Relaxed structures from a DFT study of Ca in place of Pb at the head-to-tail 90° domain wall on (101) in tetragonal PbTiO3

They can include metastable forms and reference structures, such as a clean host or a free molecule. Learned potentials proposed many of the starting structures, and made any amorphous part.

The defect with the wall at one place (CaO156Pb51Ti52), relaxed in r2SCAN+rVV10:
260
Lattice="5.7218 7.7498 0 -5.7218 7.7498 0 3.587 -0.0001 37.0891" pbc="T T T"
O -4.17 5.812 0.395
O 1.551 5.813 0.394
O -4.17 9.688 0.395
O 1.551 9.688 0.394
O -1.3 1.938 0.45
O -1.3 5.812 0.451
O -1.3 9.688 0.451
O -1.3 13.563 0.45
O 0.147 3.876 1.819
O 0.147 7.75 1.819
O 5.869 7.75 1.819
O 0.147 11.625 1.819
Ti -0.043 1.938 2.078
Ti -0.044 5.813 2.078
Ti -0.044 9.688 2.078
Ti -0.043 13.563 2.078
Pb 2.719 3.876 2.21
Pb -3.002 7.751 2.21
Pb 2.72 7.751 2.21
Pb 2.719 11.626 2.21
O 1.494 1.938 3.256
O -1.367 5.813 3.268
O 1.494 5.813 3.255
O 4.355 5.813 3.268
O -1.366 9.688 3.268
O 1.494 9.688 3.255
O 4.355 9.688 3.268
O 1.494 13.563 3.256
O 2.806 3.876 4.674
O -2.916 7.751 4.674
O 2.806 7.751 4.674
O 2.806 11.625 4.674
Ti -3.168 5.813 4.944
Ti 2.554 5.813 4.944
Ti -3.168 9.688 4.944
Ti 2.554 9.688 4.944
Pb -0.424 3.876 5.057
Pb -0.424 7.75 5.057
Pb 5.298 7.75 5.057
Pb -0.424 11.626 5.057
O 1.244 1.938 6.121
O -1.609 5.813 6.115
O 1.244 5.813 6.121
O 4.113 5.813 6.115
O -1.609 9.688 6.115
O 1.244 9.688 6.121
O 4.113 9.688 6.115
O 1.244 13.563 6.121
O -0.311 3.876 7.542
O -0.311 7.751 7.542
O 5.411 7.75 7.542
O -0.311 11.625 7.542
Ti -0.569 1.938 7.806
Ti -0.57 5.813 7.806
Ti -0.57 9.688 7.806
Ti -0.569 13.563 7.806
Pb 2.171 3.876 7.925
Pb -3.551 7.751 7.925
Pb 2.171 7.751 7.925
Pb 2.171 11.625 7.925
O 0.997 1.938 8.976
O -1.879 5.813 8.984
O 0.997 5.813 8.976
O 3.843 5.813 8.984
O -1.879 9.688 8.984
O 0.997 9.688 8.976
O 3.843 9.688 8.984
O 0.997 13.563 8.976
O 2.291 3.876 10.404
O -3.431 7.751 10.403
O 2.291 7.751 10.404
O 2.291 11.625 10.404
Ti 2.047 1.938 10.669
Ti 2.046 5.813 10.669
Ti 2.046 9.688 10.669
Ti 2.047 13.563 10.669
Pb -0.94 3.876 10.78
Pb -0.939 7.75 10.78
Pb 4.782 7.751 10.78
Pb -0.939 11.625 10.78
O 0.728 1.938 11.848
O -2.116 5.813 11.835
O 0.728 5.813 11.849
O 3.606 5.813 11.835
O -2.116 9.688 11.835
O 0.728 9.688 11.848
O 3.606 9.688 11.835
O 0.728 13.563 11.848
O -0.801 3.876 13.246
O -0.801 7.751 13.246
O 4.921 7.751 13.246
O -0.802 11.625 13.246
Ti -0.978 5.814 13.526
Ti 4.744 5.812 13.526
Ti -0.978 9.687 13.527
Ti 4.744 9.689 13.526
Pb 1.768 3.877 13.611
Pb -3.955 7.751 13.609
Pb 1.769 7.75 13.613
Pb 1.768 11.625 13.611
O 0.533 1.939 14.657
O -2.34 5.814 14.72
O 0.532 5.813 14.659
O 3.382 5.813 14.719
O -2.34 9.687 14.72
O 0.532 9.688 14.659
O 3.382 9.688 14.719
O 0.533 13.562 14.657
O 1.928 3.876 16.085
O -3.799 7.75 16.084
O 1.93 7.751 16.086
O 1.928 11.626 16.085
Ti 2.117 1.938 16.343
Ti 2.12 5.812 16.347
Ti 2.12 9.689 16.347
Ti 2.117 13.563 16.343
Pb -0.642 3.882 16.473
Pb -0.638 7.751 16.477
Pb 5.078 7.75 16.47
Pb -0.642 11.62 16.472
O 0.57 1.941 17.511
O -2.292 5.819 17.544
O 0.576 5.814 17.518
O 3.438 5.81 17.54
O -2.292 9.682 17.544
O 0.576 9.687 17.518
O 3.438 9.691 17.54
O 0.57 13.56 17.511
O -0.745 3.883 18.933
O -0.733 7.751 18.939
O 4.98 7.75 18.937
O -0.745 11.618 18.933
Ti -0.488 5.814 19.214
Ti 5.221 5.808 19.196
Ti -0.488 9.687 19.214
Ti 5.221 9.693 19.196
Pb 2.486 3.865 19.329
Pb -3.236 7.751 19.313
Pb 2.482 7.75 19.324
Pb 2.485 11.636 19.33
O 0.816 1.952 20.364
O -2.035 5.823 20.407
O 0.833 5.802 20.377
O 3.672 5.805 20.382
O -2.035 9.678 20.407
O 0.833 9.699 20.377
O 3.672 9.696 20.382
O 0.816 13.549 20.364
O 2.364 3.862 21.823
O -3.408 7.75 21.782
O 2.365 7.75 21.797
O 2.364 11.639 21.823
Ti 2.609 1.914 22.077
Ti 2.61 5.809 22.062
Pb 5.55 7.751 22.145
Ti 2.61 9.692 22.062
Ti 2.609 13.587 22.077
Pb -0.113 3.866 22.187
Pb -0.134 7.75 22.207
Pb -0.113 11.635 22.186
O 1.008 1.933 23.183
O 1.031 5.819 23.217
O 3.907 5.813 23.249
O 1.031 9.681 23.217
O 3.907 9.688 23.249
O 1.008 13.568 23.183
O -1.887 5.937 23.337
O -1.887 9.564 23.337
O 5.482 7.75 24.61
O -0.212 3.873 24.66
O -0.218 7.75 24.68
O -0.212 11.628 24.66
Ti 0.041 5.824 24.942
Ti 5.774 5.832 24.905
Ti 0.041 9.676 24.942
Ti 5.774 9.669 24.905
Pb 3.033 3.862 25.045
Pb 3.015 7.75 25.042
Pb 3.033 11.639 25.045
Ca -2.61 7.75 25.114
O 1.435 1.821 25.99
O 1.435 13.68 25.99
O -1.501 5.823 26.108
O 1.373 5.821 26.094
O 4.234 5.825 26.107
O -1.501 9.678 26.108
O 1.373 9.68 26.094
O 4.234 9.676 26.107
O 2.896 3.869 27.5
O -2.796 7.75 27.522
O 2.905 7.75 27.53
O 2.896 11.632 27.5
Ti 3.176 1.922 27.771
Ti 3.167 5.81 27.774
Ti 3.167 9.691 27.774
Ti 3.176 13.579 27.771
Pb 0.423 3.884 27.907
Pb 0.428 7.75 27.901
Pb 6.154 7.75 27.878
Pb 0.423 11.617 27.907
O 1.582 1.935 28.922
O 1.589 5.803 28.942
O 1.589 9.698 28.942
O 1.582 13.565 28.922
O -1.25 5.806 28.965
O 4.46 5.803 28.967
O -1.25 9.694 28.965
O 4.46 9.698 28.967
O 0.292 3.874 30.364
O 0.299 7.75 30.373
O 6.009 7.75 30.362
O 0.292 11.627 30.364
Ti 0.544 5.813 30.636
Ti 6.263 5.816 30.624
Ti 0.544 9.688 30.636
Ti 6.263 9.685 30.624
Pb 3.523 3.875 30.749
Pb 3.525 7.75 30.748
Pb 3.523 11.625 30.749
Pb -2.198 7.75 30.754
O 1.856 1.934 31.798
O -1.018 5.812 31.808
O 1.857 5.81 31.81
O 4.702 5.813 31.805
O -1.019 9.689 31.808
O 1.857 9.691 31.81
O 4.702 9.688 31.805
O 1.856 13.566 31.798
O 3.393 3.874 33.228
O -2.328 7.75 33.227
O 3.393 7.75 33.227
O 3.393 11.626 33.229
Ti 3.637 1.938 33.494
Ti 3.635 5.813 33.491
Ti 3.635 9.688 33.491
Ti 3.637 13.562 33.494
Pb 0.901 3.874 33.603
Pb 0.902 7.75 33.605
Pb 6.621 7.75 33.601
Pb 0.901 11.627 33.603
O 2.071 1.937 34.655
O -0.772 5.813 34.678
O 2.072 5.813 34.657
O 4.949 5.813 34.675
O -0.772 9.688 34.678
O 2.072 9.688 34.657
O 4.949 9.687 34.675
O 2.071 13.564 34.655
O 0.75 3.875 36.067
O 0.75 7.75 36.069
O 6.471 7.75 36.067
O 0.75 11.626 36.067
Ti 0.927 5.813 36.347
Ti 6.648 5.813 36.347
Ti 0.927 9.688 36.347
Ti 6.648 9.688 36.347
Pb 3.905 3.877 36.434
Pb -1.816 7.751 36.435
Pb 3.905 7.751 36.433
Pb 3.905 11.624 36.434

The defect with the wall at one place (CaO156Pb51Ti52), relaxed in r2SCAN+rVV10:
260
Lattice="5.7218 7.7498 0 -5.7218 7.7498 0 2.1353 -0.0001 37.0891" pbc="T T T"
O 1.136 1.938 0.392
O 1.135 5.812 0.39
O 1.135 9.689 0.39
O 1.136 13.563 0.392
O -1.713 5.814 0.453
O 4.008 5.813 0.452
O -1.713 9.687 0.453
O 4.008 9.688 0.452
O -0.261 3.876 1.818
O -0.254 7.751 1.817
O 5.459 7.751 1.819
O -0.261 11.626 1.818
Ti -0.453 1.939 2.08
Ti -0.45 5.814 2.076
Ti -0.45 9.688 2.076
Ti -0.453 13.562 2.08
Pb 2.309 3.87 2.205
Pb -3.418 7.751 2.21
Pb 2.31 7.751 2.203
Pb 2.309 11.632 2.205
O 1.097 5.81 3.244
O 1.097 9.691 3.244
O 1.091 1.937 3.251
O -1.762 5.82 3.277
O 3.951 5.81 3.273
O -1.762 9.682 3.277
O 3.951 9.691 3.273
O 1.091 13.564 3.251
O 2.413 3.868 4.666
O -3.321 7.751 4.673
O 2.41 7.751 4.67
O 2.413 11.633 4.666
Ti -3.567 5.814 4.947
Ti 2.168 5.809 4.929
Ti -3.567 9.687 4.947
Ti 2.168 9.693 4.929
Pb -0.819 7.751 5.046
Pb -0.818 3.886 5.063
Pb 4.908 7.751 5.057
Pb -0.818 11.615 5.063
O 0.835 1.95 6.11
O -2.019 5.824 6.14
O 0.852 5.799 6.097
O 3.718 5.805 6.115
O -2.019 9.678 6.14
O 0.852 9.702 6.097
O 3.718 9.696 6.115
O 0.835 13.552 6.11
O -0.646 7.751 7.516
O 5.025 7.751 7.53
O -0.696 3.889 7.556
O -0.696 11.612 7.556
Ti -0.942 1.942 7.795
Ti -0.941 5.838 7.81
Ti -0.941 9.664 7.81
Ti -0.942 13.559 7.795
Pb 1.78 3.886 7.92
Pb -3.92 7.751 7.94
Pb 1.839 7.75 7.878
Pb 1.78 11.615 7.92
O 0.659 5.819 8.916
O 0.659 9.683 8.916
O 0.637 1.932 8.95
O 3.482 5.814 8.982
O 3.482 9.688 8.982
O 0.637 13.569 8.95
O -2.167 5.937 9.071
O -2.167 9.564 9.071
O 1.908 7.75 10.343
O 1.88 3.878 10.394
O -3.836 7.75 10.414
O 1.88 11.623 10.394
Ti 1.616 5.832 10.639
Ti 1.616 9.668 10.639
Ti 1.627 1.927 10.675
Ti 1.627 13.574 10.675
Pb -1.365 3.889 10.778
Ca -1.443 7.75 10.848
Pb 4.374 7.75 10.775
Pb -1.365 11.612 10.778
O 0.233 5.931 11.723
O 0.233 9.57 11.723
O 0.295 1.93 11.827
O -2.553 5.823 11.842
O 3.156 5.825 11.84
O -2.553 9.678 11.842
O 3.156 9.676 11.84
O 0.295 13.571 11.827
O -1.227 3.882 13.234
O -1.227 11.619 13.234
O -1.256 7.75 13.255
O 4.487 7.75 13.264
Ti -1.507 5.829 13.504
Ti 4.224 5.81 13.507
Ti -1.507 9.672 13.504
Ti 4.224 9.691 13.507
Pb 1.247 3.867 13.64
Pb -4.48 7.75 13.633
Pb 1.237 7.75 13.611
Pb 1.247 11.634 13.64
O 0.081 1.948 14.675
O -2.802 5.806 14.699
O 0.088 5.816 14.656
O 2.932 5.803 14.7
O -2.802 9.695 14.699
O 0.088 9.685 14.656
O 2.932 9.698 14.7
O 0.081 13.553 14.675
O 1.379 3.877 16.097
O -4.349 7.75 16.106
O 1.384 7.75 16.096
O 1.379 11.624 16.097
Ti 1.128 1.938 16.369
Ti 1.13 5.816 16.357
Ti 1.131 9.685 16.357
Ti 1.128 13.563 16.369
Pb -1.851 3.875 16.482
Pb -1.852 7.75 16.487
Pb 3.868 7.75 16.48
Pb -1.851 11.625 16.482
O -0.185 1.941 17.544
O -3.031 5.812 17.541
O -0.184 5.817 17.532
O 2.691 5.813 17.538
O -3.031 9.689 17.541
O -0.184 9.684 17.532
O 2.691 9.688 17.538
O -0.185 13.56 17.544
O -1.72 3.877 18.962
O -1.722 7.75 18.959
O 4.001 7.75 18.961
O -1.72 11.624 18.962
Ti -1.964 5.812 19.227
Ti 3.759 5.813 19.224
Ti -1.964 9.688 19.227
Ti 3.759 9.688 19.224
Pb 0.772 3.877 19.336
Pb 0.773 7.75 19.334
Pb 6.493 7.75 19.337
Pb 0.772 11.624 19.336
O 2.445 1.938 20.41
O -0.398 5.814 20.388
O 2.445 5.813 20.408
O 5.323 5.813 20.39
O -0.398 9.687 20.388
O 2.445 9.688 20.408
O 5.323 9.688 20.39
O 2.445 13.563 20.41
O 0.922 3.876 21.8
O 0.923 7.75 21.8
O 6.644 7.75 21.801
O 0.922 11.625 21.8
Ti 0.747 1.938 22.08
Ti 0.747 5.813 22.08
Ti 0.747 9.688 22.08
Ti 0.747 13.563 22.08
Pb 3.49 3.876 22.167
Pb -2.232 7.75 22.168
Pb 3.49 7.75 22.166
Pb 3.49 11.624 22.167
O 2.256 1.939 23.217
O 2.256 5.813 23.216
O 2.256 9.688 23.216
O 2.256 13.562 23.217
O -0.614 5.813 23.272
O 5.108 5.812 23.273
O -0.614 9.687 23.272
O 5.108 9.688 23.273
O 3.661 3.876 24.641
O -2.061 7.75 24.641
O 3.661 7.75 24.641
O 3.661 11.625 24.641
Ti -1.87 5.813 24.9
Ti 3.852 5.813 24.901
Ti -1.87 9.688 24.9
Ti 3.852 9.688 24.901
Pb 1.089 3.876 25.032
Pb 1.089 7.75 25.032
Pb 6.811 7.75 25.032
Pb 1.089 11.625 25.032
O 2.314 1.938 26.078
O -0.548 5.813 26.09
O 2.314 5.813 26.077
O 5.174 5.813 26.09
O -0.548 9.688 26.09
O 2.314 9.688 26.077
O 5.174 9.688 26.09
O 2.314 13.563 26.078
O 1.002 3.876 27.496
O 1.002 7.75 27.496
O 6.724 7.75 27.496
O 1.002 11.625 27.496
Ti 1.253 1.938 27.766
Ti 1.253 5.813 27.766
Ti 1.253 9.688 27.766
Ti 1.253 13.563 27.766
Pb 4.231 3.876 27.879
Pb -1.491 7.75 27.879
Pb 4.231 7.75 27.879
Pb 4.231 11.625 27.879
O 2.563 1.938 28.943
O -0.306 5.813 28.937
O 2.563 5.813 28.943
O 5.416 5.813 28.937
O -0.306 9.688 28.937
O 2.563 9.688 28.943
O 5.416 9.688 28.937
O 2.563 13.563 28.943
O 4.117 3.876 30.364
O -1.605 7.75 30.364
O 4.117 7.75 30.364
O 4.117 11.626 30.364
Ti -1.347 5.813 30.628
Ti 4.375 5.813 30.628
Ti -1.347 9.688 30.628
Ti 4.375 9.688 30.628
Pb 1.634 3.875 30.747
Pb 1.634 7.75 30.747
Pb 7.356 7.751 30.747
Pb 1.635 11.626 30.747
O 2.808 1.938 31.798
O -0.037 5.813 31.806
O 2.808 5.813 31.798
O 5.685 5.813 31.806
O -0.037 9.688 31.806
O 2.808 9.688 31.798
O 5.685 9.688 31.806
O 2.808 13.563 31.798
O 1.514 3.876 33.226
O 1.514 7.751 33.225
O 7.236 7.751 33.226
O 1.514 11.626 33.226
Ti 1.758 1.938 33.491
Ti 1.758 5.813 33.491
Ti 1.758 9.688 33.491
Ti 1.758 13.563 33.491
Pb 4.744 3.875 33.602
Pb -0.978 7.75 33.602
Pb 4.744 7.75 33.602
Pb 4.744 11.626 33.602
O 3.077 1.938 34.671
O 0.199 5.814 34.657
O 3.077 5.813 34.67
O 5.921 5.813 34.657
O 0.199 9.687 34.657
O 3.077 9.688 34.67
O 5.921 9.688 34.657
O 3.077 13.563 34.671
O 4.606 3.875 36.068
O -1.117 7.751 36.068
O 4.605 7.751 36.068
O 4.606 11.626 36.068
Ti -0.941 5.814 36.348
Ti 4.781 5.812 36.347
Ti -0.941 9.687 36.348
Ti 4.781 9.689 36.347
Pb 2.034 3.875 36.433
Pb 2.036 7.751 36.431
Pb 7.755 7.751 36.435
Pb 2.034 11.626 36.433

The defect with the wall at one place (CaO156Pb51Ti52), relaxed in r2SCAN+rVV10:
260
Lattice="5.7218 7.7498 0 -5.7218 7.7498 0 3.3436 -0.0001 37.0891" pbc="T T T"
O -4.174 5.813 0.394
O 1.548 5.813 0.395
O -4.174 9.688 0.394
O 1.548 9.688 0.395
O -1.303 1.938 0.453
O -1.303 5.813 0.452
O -1.302 9.688 0.452
O -1.303 13.563 0.453
O 0.146 3.876 1.82
O 0.146 7.751 1.82
O 5.868 7.751 1.82
O 0.146 11.626 1.82
Ti -0.044 1.938 2.081
Ti -0.044 5.813 2.081
Ti -0.044 9.688 2.081
Ti -0.044 13.563 2.081
Pb 2.719 3.876 2.213
Pb -3.003 7.751 2.213
Pb 2.719 7.751 2.213
Pb 2.719 11.626 2.213
O 1.495 1.939 3.256
O -1.366 5.813 3.271
O 1.494 5.813 3.257
O 4.356 5.814 3.271
O -1.366 9.688 3.271
O 1.495 9.688 3.257
O 4.356 9.688 3.271
O 1.495 13.563 3.256
O 2.808 3.876 4.675
O -2.914 7.751 4.675
O 2.807 7.751 4.675
O 2.808 11.625 4.675
Ti -3.164 5.813 4.946
Ti 2.558 5.813 4.947
Ti -3.163 9.688 4.946
Ti 2.558 9.688 4.947
Pb -0.419 3.875 5.062
Pb -0.419 7.751 5.062
Pb 5.302 7.751 5.062
Pb -0.419 11.626 5.062
O 1.247 1.938 6.121
O -1.606 5.813 6.118
O 1.246 5.813 6.122
O 4.115 5.814 6.12
O -1.606 9.688 6.118
O 1.246 9.689 6.122
O 4.115 9.687 6.12
O 1.247 13.563 6.121
O -0.305 3.875 7.543
O -0.304 7.751 7.544
O 5.419 7.751 7.545
O -0.305 11.626 7.543
Ti -0.563 1.938 7.81
Ti -0.562 5.812 7.809
Ti -0.562 9.689 7.809
Ti -0.563 13.564 7.81
Pb 2.18 3.876 7.929
Pb -3.541 7.751 7.928
Pb 2.18 7.751 7.931
Pb 2.18 11.625 7.929
O 1.007 1.941 8.973
O -1.868 5.812 8.989
O 1.007 5.812 8.975
O 3.855 5.815 8.994
O -1.868 9.689 8.989
O 1.007 9.689 8.975
O 3.855 9.686 8.994
O 1.007 13.56 8.974
O 2.3 3.878 10.408
O -3.425 7.751 10.402
O 2.292 7.751 10.404
O 2.3 11.623 10.408
Ti 2.044 1.938 10.669
Ti 2.042 5.814 10.673
Ti 2.042 9.688 10.673
Ti 2.044 13.563 10.669
Pb -0.941 3.869 10.793
Pb -0.942 7.751 10.786
Pb 4.779 7.751 10.801
Pb -0.941 11.632 10.793
O 0.727 1.937 11.84
O -2.118 5.814 11.841
O 0.72 5.81 11.838
O -2.118 9.687 11.841
O 0.719 9.691 11.838
O 0.727 13.564 11.84
O 3.597 5.824 11.86
O 3.597 9.677 11.86
O -0.825 3.867 13.261
O -0.814 7.75 13.267
O 4.919 7.75 13.28
O -0.825 11.634 13.26
Ti -1.04 5.808 13.532
Ti -1.04 9.693 13.532
Pb 1.698 3.877 13.632
Ti 4.679 5.814 13.554
Pb -4.026 7.751 13.626
Pb 1.682 7.75 13.624
Ti 4.679 9.687 13.554
Pb 1.698 11.624 13.632
O 0.524 1.953 14.674
O -2.361 5.804 14.732
O 0.51 5.793 14.662
O -2.361 9.697 14.732
O 0.51 9.708 14.662
O 0.524 13.547 14.675
O 3.366 5.823 14.765
O 3.366 9.678 14.765
O 1.874 3.888 16.111
O -3.858 7.75 16.081
O 1.813 7.75 16.066
O 1.874 11.613 16.111
Ti 1.846 1.942 16.355
Ti 1.865 5.828 16.363
Pb -1.053 7.751 16.444
Ti 1.865 9.673 16.363
Ti 1.846 13.559 16.355
Pb -0.996 3.925 16.48
Pb 4.699 7.751 16.503
Pb -0.995 11.577 16.48
O 0.389 1.933 17.52
O -2.455 5.815 17.517
O 0.369 5.811 17.491
O -2.455 9.686 17.517
O 0.369 9.689 17.491
O 0.389 13.568 17.52
O 3.196 5.929 17.607
O 3.195 9.572 17.607
O -0.948 3.877 18.924
O -0.958 7.75 18.887
O -0.948 11.624 18.924
O 4.775 7.75 18.952
Ti -0.704 5.833 19.183
Ti 5 5.822 19.213
Ti -0.704 9.668 19.183
Ti 5 9.679 19.212
Pb 2.263 3.886 19.316
Pb -3.474 7.75 19.317
Pb 2.263 11.614 19.316
Ca 2.348 7.75 19.379
O 0.675 5.916 20.282
O 0.675 9.585 20.281
O 0.614 1.933 20.37
O -2.234 5.824 20.38
O 3.471 5.826 20.38
O -2.234 9.677 20.38
O 3.472 9.675 20.38
O 0.614 13.568 20.37
O 2.144 3.881 21.771
O -3.572 7.75 21.796
O 2.169 7.75 21.787
O 2.145 11.62 21.771
Ti 2.409 1.942 22.049
Ti 2.416 5.829 22.044
Ti 2.416 9.672 22.044
Ti 2.409 13.559 22.049
Pb -0.336 3.867 22.182
Pb -0.327 7.75 22.154
Pb 5.389 7.751 22.174
Pb -0.336 11.634 22.182
O 0.836 1.947 23.217
O -2.017 5.804 23.239
O 0.83 5.815 23.2
O 3.714 5.808 23.236
O -2.017 9.696 23.24
O 0.83 9.685 23.2
O 3.714 9.693 23.236
O 0.836 13.554 23.218
O -0.462 3.876 24.639
O -0.465 7.75 24.639
O 5.266 7.75 24.647
O -0.462 11.624 24.639
Ti -0.21 5.816 24.901
Ti 5.514 5.814 24.911
Ti -0.21 9.685 24.901
Ti 5.514 9.687 24.911
Pb 2.768 3.876 25.029
Pb -2.951 7.75 25.028
Pb 2.769 7.75 25.033
Pb 2.768 11.625 25.029
O 1.103 1.941 26.087
O -1.77 5.812 26.08
O 1.102 5.816 26.076
O 3.952 5.812 26.082
O -1.77 9.688 26.08
O 1.102 9.685 26.076
O 3.952 9.689 26.082
O 1.103 13.56 26.087
O 2.646 3.877 27.506
O -3.076 7.75 27.505
O 2.647 7.75 27.504
O 2.646 11.624 27.506
Ti 2.902 1.938 27.768
Ti 2.903 5.813 27.771
Ti 2.903 9.688 27.771
Ti 2.902 13.563 27.768
Pb 0.158 3.876 27.891
Pb 0.157 7.75 27.889
Pb 5.881 7.751 27.892
Pb 0.158 11.624 27.89
O 1.334 1.938 28.939
O -1.514 5.813 28.949
O 1.334 5.814 28.937
O -1.514 9.688 28.949
O 1.334 9.687 28.937
O 1.334 13.563 28.939
O 4.209 5.813 28.951
O 4.209 9.688 28.951
O 0.034 3.876 30.364
O 0.034 7.75 30.364
O 5.756 7.75 30.366
O 0.034 11.625 30.364
Ti 0.288 5.813 30.63
Ti 6.01 5.813 30.631
Ti 0.288 9.688 30.63
Ti 6.01 9.688 30.631
Pb -2.454 7.75 30.749
Pb 3.268 3.875 30.75
Pb 3.268 7.75 30.751
Pb 3.268 11.626 30.75
O 1.599 1.939 31.807
O -1.278 5.813 31.801
O 1.599 5.813 31.806
O 4.444 5.813 31.801
O -1.278 9.688 31.801
O 1.599 9.688 31.806
O 4.444 9.688 31.801
O 1.599 13.562 31.807
O 3.142 3.876 33.226
O -2.58 7.75 33.226
O 3.142 7.75 33.226
O 3.142 11.626 33.226
Ti 3.384 1.938 33.492
Ti 3.384 5.813 33.492
Ti 3.384 9.688 33.492
Ti 3.384 13.563 33.492
Pb 0.648 3.876 33.605
Pb 0.648 7.75 33.605
Pb 6.37 7.75 33.605
Pb 0.648 11.625 33.605
O 1.823 1.938 34.657
O -1.021 5.813 34.673
O 1.823 5.813 34.657
O 4.701 5.813 34.673
O -1.021 9.688 34.673
O 1.823 9.688 34.657
O 4.701 9.688 34.673
O 1.823 13.563 34.657
O 0.504 3.876 36.068
O 0.503 7.75 36.068
O 6.225 7.75 36.069
O 0.504 11.625 36.068
Ti 0.68 5.813 36.349
Ti 6.402 5.813 36.349
Ti 0.68 9.688 36.349
Ti 6.402 9.688 36.349
Pb 3.657 3.876 36.437
Pb -2.064 7.751 36.437
Pb 3.657 7.751 36.437
Pb 3.657 11.625 36.437
